Relaxed structures: Fm-3m YP(100) on Fm-3m Cu(111)

5 cells of YP(100) on 15 of Cu(111), with [031] along [3-41]; the film is strained by +3.5% and −0.5% in the plane and −0.1% along its normal. The learned potential PET-MAD placed the film on the substrate, for up to three pairs of terminations. DFT then relaxed up to 6 Å on each side of the interface, with the rest of the substrate held and the rest of the film rigid, and the same atoms of each slab alone.

The interface (90 Cu, 25 P and 25 Y atoms), relaxed in r2SCAN+rVV10:
140
Lattice="-2.5239 8.7432 0 -8.8338 -2.1858 0 0 0 38.4" pbc="T T F"
Cu -7.571 -1.462 7.276
Cu -8.833 0.724 7.276
Cu -6.309 0.724 7.276
Cu -3.785 0.724 7.276
Cu -1.261 0.724 7.276
Cu -10.095 2.909 7.276
Cu -7.571 2.909 7.276
Cu -5.047 2.909 7.276
Cu -2.523 2.909 7.276
Cu -8.833 5.095 7.276
Cu -6.309 5.095 7.276
Cu -3.785 5.095 7.276
Cu -7.571 7.281 7.276
Cu -5.047 7.281 7.276
Cu -2.523 7.281 7.276
Cu -8.834 -0.734 9.303
Cu -6.31 -0.734 9.303
Cu -3.786 -0.734 9.303
Cu -7.572 1.452 9.303
Cu -5.048 1.452 9.303
Cu -2.524 1.452 9.303
Cu -8.834 3.638 9.303
Cu -6.31 3.638 9.303
Cu -3.786 3.638 9.303
Cu -1.262 3.638 9.303
Cu -10.096 5.823 9.303
Cu -7.572 5.824 9.303
Cu -5.048 5.824 9.303
Cu -2.524 5.824 9.303
Cu -3.786 8.009 9.303
Cu -8.829 -2.184 11.336
Cu -7.567 0.002 11.336
Cu -5.043 0.002 11.336
Cu -2.519 0.002 11.336
Cu -8.829 2.188 11.336
Cu -6.305 2.188 11.336
Cu -3.781 2.188 11.336
Cu -1.257 2.188 11.336
Cu -10.091 4.374 11.336
Cu -7.567 4.374 11.336
Cu -5.043 4.374 11.336
Cu -2.519 4.374 11.336
Cu -8.829 6.559 11.336
Cu -6.305 6.559 11.336
Cu -3.781 6.559 11.336
Cu -7.558 -1.451 13.39
Cu -8.837 0.741 13.377
Cu -6.306 0.712 13.369
Cu -3.781 0.739 13.39
Cu -1.251 0.71 13.371
Cu -10.09 2.912 13.39
Cu -7.559 2.931 13.384
Cu -5.048 2.919 13.386
Cu -2.521 2.907 13.38
Cu -8.818 5.111 13.385
Cu -6.298 5.098 13.401
Cu -3.772 5.118 13.388
Cu -7.557 7.283 13.387
Cu -5.035 7.29 13.396
Cu -2.514 7.288 13.402
Cu -8.84 -0.717 15.385
Cu -3.77 -0.705 15.425
Cu -5.092 1.433 15.417
Cu -2.468 1.42 15.41
Cu -7.551 1.478 15.365
Cu -8.837 3.673 15.405
Cu -3.786 3.693 15.384
Cu -10.07 5.833 15.435
Cu -6.269 -0.764 15.457
Cu -6.284 3.628 15.487
Cu -1.299 3.611 15.452
Cu -7.549 5.839 15.457
Cu -5.043 5.83 15.451
Cu -2.489 5.835 15.471
Cu -3.783 7.992 15.485
Cu -3.769 2.188 17.218
Cu -7.563 0.02 17.313
Cu -8.815 2.184 17.302
Cu -8.815 -2.15 17.416
Cu -7.573 4.354 17.445
Cu -3.772 6.515 17.502
Cu -6.3 6.603 17.475
Cu -5.024 0.024 17.553
Cu -2.521 0.019 17.565
Cu -6.314 2.18 17.648
Cu -1.232 2.194 17.64
Cu -10.08 4.395 17.583
Cu -5.017 4.353 17.554
Cu -2.516 4.35 17.562
Cu -8.823 6.547 17.587
P -3.843 -0.662 19.613
P -3.634 5.053 19.622
P -9.41 5.468 19.689
P -0.821 1.958 19.893
Y -3.737 2.196 19.907
P -6.642 2.43 19.908
Y -6.789 -0.398 19.972
Y -9.509 2.601 19.963
Y -6.518 5.243 20
Y -3.468 7.893 19.999
Y -3.864 -0.638 22.684
P -6.749 -0.437 22.699
Y -0.839 1.982 22.701
P -3.733 2.197 22.668
Y -6.629 2.413 22.704
P -9.553 2.644 22.695
Y -3.603 5.033 22.682
P -6.508 5.273 22.706
Y -9.412 5.475 22.689
P -3.484 7.867 22.705
P -3.86 -0.644 25.504
Y -6.762 -0.426 25.504
P -0.831 1.978 25.504
Y -3.733 2.197 25.504
P -6.636 2.416 25.504
Y -9.538 2.634 25.504
P -3.607 5.039 25.504
Y -6.51 5.257 25.504
P -9.412 5.476 25.504
Y -3.481 7.88 25.504
Y -3.855 -0.644 28.343
P -6.762 -0.424 28.313
Y -0.827 1.979 28.343
P -3.734 2.199 28.313
Y -6.632 2.416 28.343
P -9.539 2.636 28.313
Y -3.603 5.039 28.343
P -6.51 5.259 28.313
Y -9.408 5.476 28.343
P -3.481 7.882 28.313
Y -6.758 -0.425 31.055
Y -3.729 2.198 31.055
Y -9.535 2.635 31.055
Y -6.506 5.258 31.055
Y -3.477 7.881 31.055
P -3.855 -0.643 31.175
P -0.826 1.98 31.175
P -6.631 2.417 31.175
P -3.602 5.04 31.175
P -9.407 5.478 31.175

The strained slab of Fm-3m YP(100) alone (25 P and 25 Y atoms), relaxed in r2SCAN+rVV10:
50
Lattice="-2.5239 8.7432 0 -8.8338 -2.1858 0 0 0 25.6" pbc="T T F"
P -3.856 -0.635 7.123
P -0.828 1.987 7.123
P -6.633 2.425 7.123
P -3.604 5.048 7.123
P -9.409 5.485 7.123
Y -6.759 -0.417 7.247
Y -3.73 2.206 7.247
Y -9.535 2.643 7.247
Y -6.507 5.266 7.247
Y -3.478 7.889 7.247
Y -3.857 -0.636 9.968
P -6.759 -0.417 9.985
Y -0.828 1.987 9.968
P -3.731 2.206 9.985
Y -6.633 2.424 9.968
P -9.536 2.643 9.985
Y -3.604 5.047 9.968
P -6.507 5.266 9.985
Y -9.409 5.484 9.968
P -3.478 7.889 9.985
P -3.858 -0.636 12.801
Y -6.76 -0.418 12.801
P -0.829 1.987 12.801
Y -3.732 2.205 12.801
P -6.634 2.424 12.801
Y -9.537 2.643 12.801
P -3.605 5.047 12.801
Y -6.508 5.266 12.801
P -9.41 5.484 12.801
Y -3.479 7.888 12.801
Y -3.853 -0.636 15.64
P -6.761 -0.415 15.61
Y -0.825 1.987 15.64
P -3.732 2.208 15.61
Y -6.63 2.425 15.64
P -9.537 2.645 15.61
Y -3.601 5.047 15.64
P -6.508 5.268 15.61
Y -9.406 5.485 15.64
P -3.48 7.891 15.61
Y -6.757 -0.417 18.351
Y -3.728 2.206 18.351
Y -9.533 2.643 18.351
Y -6.504 5.266 18.351
Y -3.475 7.889 18.351
P -3.853 -0.634 18.472
P -0.824 1.989 18.472
P -6.629 2.426 18.472
P -3.601 5.049 18.472
P -9.406 5.486 18.472
